Relaxed structures: Sn(100) on HfO2(001) (tetragonal zirconia structure)

The metal film is strained to fit the substrate, and the learned potential PET-MAD placed it. DFT then relaxed the substrate's upper half and the film's two nearest planes, with the rest of the film rigid.

The substrate's slab alone (44 Hf and 88 O atoms), relaxed in r2SCAN+rVV10:
132
Lattice="3.5686 10.7058 0 -10.7058 7.1372 0 0 0 32.0834" pbc="T T F"
O -1.844 3.571 5.5
O -8.982 7.14 5.5
O -5.413 7.14 5.5
O -1.844 7.14 5.5
O 1.724 7.14 5.5
O -8.982 10.708 5.5
O -5.413 10.708 5.5
O -1.844 10.708 5.5
O 1.724 10.708 5.5
O -5.413 14.277 5.5
O -1.844 14.277 5.5
Hf -3.631 3.571 6.439
Hf -0.062 3.571 6.439
Hf -7.2 7.139 6.439
Hf -3.631 7.139 6.439
Hf -0.062 7.139 6.439
Hf -7.2 10.708 6.439
Hf -3.631 10.708 6.439
Hf -0.062 10.708 6.439
Hf 3.506 10.708 6.439
Hf -7.2 14.277 6.439
Hf -3.631 14.277 6.439
O -0.059 1.786 7.373
O -7.197 5.355 7.373
O -3.628 5.355 7.373
O -0.059 5.355 7.373
O -7.197 8.924 7.373
O -3.628 8.924 7.373
O -0.059 8.924 7.373
O -7.197 12.492 7.373
O -3.628 12.492 7.373
O -0.059 12.492 7.373
O -7.197 16.061 7.373
O -1.828 3.57 8.092
O -8.965 7.139 8.092
O -5.397 7.139 8.092
O -1.828 7.139 8.092
O 1.741 7.139 8.092
O -8.965 10.707 8.092
O -5.396 10.707 8.092
O -1.828 10.707 8.092
O 1.741 10.708 8.092
O -5.396 14.276 8.092
O -1.828 14.276 8.092
Hf -1.78 1.786 9.068
Hf -5.349 5.355 9.068
Hf -1.78 5.355 9.068
Hf -8.918 8.923 9.068
Hf -5.349 8.923 9.068
Hf -1.78 8.923 9.068
Hf 1.788 8.923 9.068
Hf -8.918 12.492 9.068
Hf -5.349 12.492 9.068
Hf -1.78 12.492 9.068
Hf -5.349 16.061 9.068
O 0 1.784 10.091
O -7.137 5.353 10.091
O -3.569 5.353 10.091
O 0 5.353 10.091
O -7.137 8.921 10.091
O -3.569 8.921 10.091
O 0 8.921 10.091
O -7.137 12.49 10.091
O -3.569 12.49 10.091
O 0 12.49 10.091
O -7.137 16.059 10.091
O -1.788 3.567 10.717
O -8.925 7.133 10.717
O -5.356 7.137 10.716
O -1.786 7.135 10.717
O 1.78 7.134 10.715
O -8.925 10.703 10.716
O -5.357 10.703 10.717
O -1.788 10.705 10.715
O 1.779 10.707 10.715
O -5.356 14.276 10.717
O -1.787 14.274 10.716
Hf -3.563 3.563 11.704
Hf 0.005 3.564 11.703
Hf -7.132 7.133 11.701
Hf -3.561 7.132 11.701
Hf 0.007 7.131 11.704
Hf -7.133 10.701 11.704
Hf -3.563 10.704 11.701
Hf 0.004 10.704 11.704
Hf -7.133 14.269 11.701
Hf -3.561 14.271 11.702
Hf -7.135 17.839 11.701
O -0.098 1.779 12.664
O -3.644 5.349 12.663
O -0.076 5.347 12.664
O -7.207 5.351 12.668
O -7.246 8.915 12.669
O -3.652 8.917 12.662
O -0.088 8.918 12.664
O -7.22 12.487 12.659
O -3.664 12.488 12.659
O -0.104 12.488 12.667
O -7.255 16.055 12.658
O -1.911 3.564 13.416
O -9.056 7.124 13.413
O -5.478 7.136 13.412
O -1.909 7.133 13.416
O 1.652 7.13 13.419
O -9.046 10.701 13.416
O -5.481 10.697 13.416
O -1.913 10.702 13.413
O 1.651 10.705 13.414
O -5.484 14.281 13.418
O -1.912 14.273 13.416
Hf -1.902 1.78 14.342
Hf -1.943 5.349 14.34
Hf 1.634 5.347 14.344
Hf -5.513 5.351 14.337
Hf -9.039 8.914 14.333
Hf -5.483 8.916 14.341
Hf -1.924 8.918 14.338
Hf 1.637 8.918 14.334
Hf -5.489 12.488 14.332
Hf -1.906 12.487 14.34
Hf -5.503 16.056 14.351
O -0.116 1.776 15.27
O -0.147 5.348 15.274
O -7.283 5.356 15.283
O -3.719 5.351 15.272
O -7.261 8.911 15.279
O -3.703 8.919 15.278
O -0.14 8.918 15.274
O -7.271 12.486 15.265
O -3.694 12.489 15.263
O -0.119 12.484 15.276
O -7.281 16.057 15.275

The strained film alone (56 Sn atoms), relaxed in r2SCAN+rVV10:
56
Lattice="3.5686 10.7058 0 -10.7058 7.1372 0 0 0 32.0834" pbc="T T F"
Sn -2.151 1.486 17.925
Sn 0.439 3.529 17.936
Sn -1.763 5.679 17.926
Sn -6.201 6.083 17.923
Sn -8.438 8.192 17.942
Sn -1.088 10.153 17.946
Sn -5.818 10.301 17.937
Sn -3.342 12.261 17.866
Sn -7.726 12.736 17.922
Sn -5.23 14.703 17.921
Sn -4.388 3.6 17.956
Sn 0.744 7.702 17.957
Sn -3.694 8.08 17.967
Sn -7.366 16.916 17.957
Sn -7.422 5.09 20.547
Sn -7.183 9.227 20.539
Sn -0.8 2.54 20.565
Sn -3.102 4.636 20.568
Sn -0.551 6.652 20.591
Sn -4.91 7.129 20.604
Sn -9.701 7.183 20.621
Sn 2.01 8.717 20.597
Sn -2.329 9.169 20.591
Sn 0.218 11.222 20.586
Sn -4.609 11.266 20.591
Sn -8.918 11.758 20.565
Sn -2.121 13.256 20.588
Sn -6.406 13.767 20.6
Sn 0.017 3.198 23.468
Sn -3.934 3.962 23.468
Sn -6.61 5.747 23.468
Sn -1.385 6.002 23.468
Sn -4.061 7.786 23.468
Sn 1.164 8.041 23.468
Sn -8.012 8.551 23.468
Sn -1.512 9.825 23.468
Sn -5.463 10.59 23.468
Sn 1.037 11.864 23.468
Sn -8.14 12.374 23.468
Sn -2.914 12.629 23.468
Sn -5.591 14.413 23.468
Sn -6.992 17.217 23.468
Sn -0.62 2.688 26.401
Sn -3.297 4.472 26.401
Sn -7.247 5.237 26.401
Sn -0.748 6.511 26.401
Sn -9.924 7.021 26.401
Sn -4.698 7.276 26.401
Sn 1.801 8.55 26.401
Sn -7.375 9.06 26.401
Sn -2.149 9.315 26.401
Sn -4.826 11.1 26.401
Sn 0.4 11.354 26.401
Sn -8.777 11.864 26.401
Sn -2.277 13.139 26.401
Sn -6.228 13.903 26.401

The substrate's slab alone (44 Hf and 88 O atoms), relaxed in r2SCAN+rVV10:
132
Lattice="3.5686 10.7058 0 -10.7058 7.1372 0 0 0 32.0834" pbc="T T F"
O -1.844 3.571 5.5
O -8.982 7.14 5.5
O -5.413 7.14 5.5
O -1.844 7.14 5.5
O 1.724 7.14 5.5
O -8.982 10.708 5.5
O -5.413 10.708 5.5
O -1.844 10.708 5.5
O 1.724 10.708 5.5
O -5.413 14.277 5.5
O -1.844 14.277 5.5
Hf -3.631 3.571 6.439
Hf -0.062 3.571 6.439
Hf -7.2 7.139 6.439
Hf -3.631 7.139 6.439
Hf -0.062 7.139 6.439
Hf -7.2 10.708 6.439
Hf -3.631 10.708 6.439
Hf -0.062 10.708 6.439
Hf 3.506 10.708 6.439
Hf -7.2 14.277 6.439
Hf -3.631 14.277 6.439
O -0.059 1.786 7.373
O -7.197 5.355 7.373
O -3.628 5.355 7.373
O -0.059 5.355 7.373
O -7.197 8.924 7.373
O -3.628 8.924 7.373
O -0.059 8.924 7.373
O -7.197 12.492 7.373
O -3.628 12.492 7.373
O -0.059 12.492 7.373
O -7.197 16.061 7.373
O -1.828 3.57 8.092
O -8.965 7.139 8.092
O -5.397 7.139 8.092
O -1.828 7.139 8.092
O 1.741 7.139 8.092
O -8.965 10.707 8.092
O -5.396 10.707 8.092
O -1.828 10.707 8.092
O 1.741 10.708 8.092
O -5.396 14.276 8.092
O -1.828 14.276 8.092
Hf -1.78 1.786 9.068
Hf -5.349 5.355 9.068
Hf -1.78 5.355 9.068
Hf -8.918 8.923 9.068
Hf -5.349 8.923 9.068
Hf -1.78 8.923 9.068
Hf 1.788 8.923 9.068
Hf -8.918 12.492 9.068
Hf -5.349 12.492 9.068
Hf -1.78 12.492 9.068
Hf -5.349 16.061 9.068
O 0 1.784 10.091
O -7.137 5.353 10.091
O -3.569 5.353 10.091
O 0 5.353 10.091
O -7.137 8.921 10.091
O -3.569 8.921 10.091
O 0 8.921 10.091
O -7.137 12.49 10.091
O -3.569 12.49 10.091
O 0 12.49 10.091
O -7.137 16.059 10.091
O -5.353 3.568 10.707
O -1.785 3.568 10.707
O -8.922 7.136 10.707
O -5.353 7.137 10.707
O -1.785 7.137 10.707
O 1.784 7.137 10.707
O -8.922 10.705 10.707
O -5.353 10.705 10.707
O -1.785 10.705 10.707
O 1.784 10.705 10.707
O -5.353 14.274 10.707
Hf -3.566 3.564 11.695
Hf 0.002 3.564 11.695
Hf -7.135 7.133 11.695
Hf -3.566 7.133 11.695
Hf 0.002 7.133 11.695
Hf -7.135 10.701 11.695
Hf -3.566 10.701 11.695
Hf 0.002 10.701 11.695
Hf -7.135 14.27 11.695
Hf -3.566 14.27 11.695
Hf -7.135 17.838 11.695
O -0.025 1.78 12.659
O -7.162 5.348 12.659
O -3.594 5.348 12.659
O -0.025 5.348 12.659
O -7.162 8.917 12.659
O -3.594 8.917 12.659
O -0.025 8.917 12.659
O -7.162 12.486 12.659
O -3.594 12.486 12.659
O -0.025 12.486 12.659
O -7.162 16.054 12.659
O -1.824 3.564 13.403
O -8.962 7.132 13.403
O -5.393 7.132 13.403
O -1.824 7.132 13.403
O 1.744 7.132 13.403
O -8.962 10.701 13.403
O -5.393 10.701 13.403
O -1.824 10.701 13.403
O 1.744 10.701 13.403
O -5.393 14.27 13.403
O -1.824 14.27 13.403
Hf -1.835 1.78 14.329
Hf -5.404 5.348 14.329
Hf -1.835 5.348 14.329
Hf 1.733 5.348 14.329
Hf -8.973 8.917 14.329
Hf -5.404 8.917 14.329
Hf -1.835 8.917 14.329
Hf 1.733 8.917 14.329
Hf -5.404 12.485 14.329
Hf -1.835 12.485 14.329
Hf -5.404 16.054 14.329
O -0.048 1.78 15.264
O -7.185 5.348 15.264
O -3.616 5.348 15.264
O -0.048 5.348 15.264
O -7.185 8.917 15.264
O -3.616 8.917 15.264
O -0.048 8.917 15.264
O -7.185 12.485 15.264
O -3.616 12.485 15.264
O -0.048 12.485 15.264
O -7.185 16.054 15.264

The strained film alone (56 Sn atoms), relaxed in r2SCAN+rVV10:
56
Lattice="3.5686 10.7058 0 -10.7058 7.1372 0 0 0 32.0834" pbc="T T F"
Sn -1.891 1.497 17.729
Sn 0.658 3.537 17.729
Sn -4.091 3.649 17.73
Sn -1.542 5.689 17.73
Sn -5.969 6.086 17.729
Sn 1.007 7.728 17.73
Sn -3.42 8.125 17.729
Sn -8.169 8.238 17.73
Sn -0.871 10.164 17.729
Sn -5.62 10.277 17.73
Sn -3.071 12.316 17.73
Sn -7.499 12.713 17.729
Sn -4.95 14.752 17.729
Sn -7.15 16.904 17.73
Sn -0.569 2.556 20.382
Sn -2.867 4.63 20.383
Sn -7.197 5.105 20.382
Sn -0.318 6.669 20.383
Sn -4.648 7.144 20.382
Sn -9.494 7.179 20.383
Sn 2.231 8.708 20.383
Sn -6.945 9.218 20.383
Sn -2.099 9.183 20.382
Sn 0.45 11.223 20.382
Sn -4.396 11.257 20.383
Sn -8.726 11.732 20.382
Sn -1.847 13.296 20.383
Sn -6.177 13.772 20.382
Sn 0.255 3.209 23.269
Sn -3.696 3.974 23.269
Sn -6.372 5.758 23.269
Sn -1.147 6.013 23.269
Sn -3.823 7.797 23.269
Sn 1.402 8.052 23.269
Sn -7.774 8.562 23.269
Sn -1.274 9.836 23.269
Sn -5.225 10.601 23.269
Sn 1.275 11.876 23.269
Sn -7.902 12.385 23.269
Sn -2.676 12.64 23.269
Sn -5.353 14.425 23.269
Sn -6.755 17.229 23.269
Sn -0.382 2.699 26.203
Sn -3.059 4.484 26.203
Sn -7.01 5.248 26.203
Sn -0.51 6.523 26.203
Sn -9.686 7.032 26.203
Sn -4.46 7.287 26.203
Sn 2.039 8.562 26.203
Sn -7.137 9.072 26.203
Sn -1.912 9.327 26.203
Sn -4.588 11.111 26.203
Sn 0.637 11.366 26.203
Sn -8.539 11.876 26.203
Sn -2.039 13.15 26.203
Sn -5.99 13.915 26.203
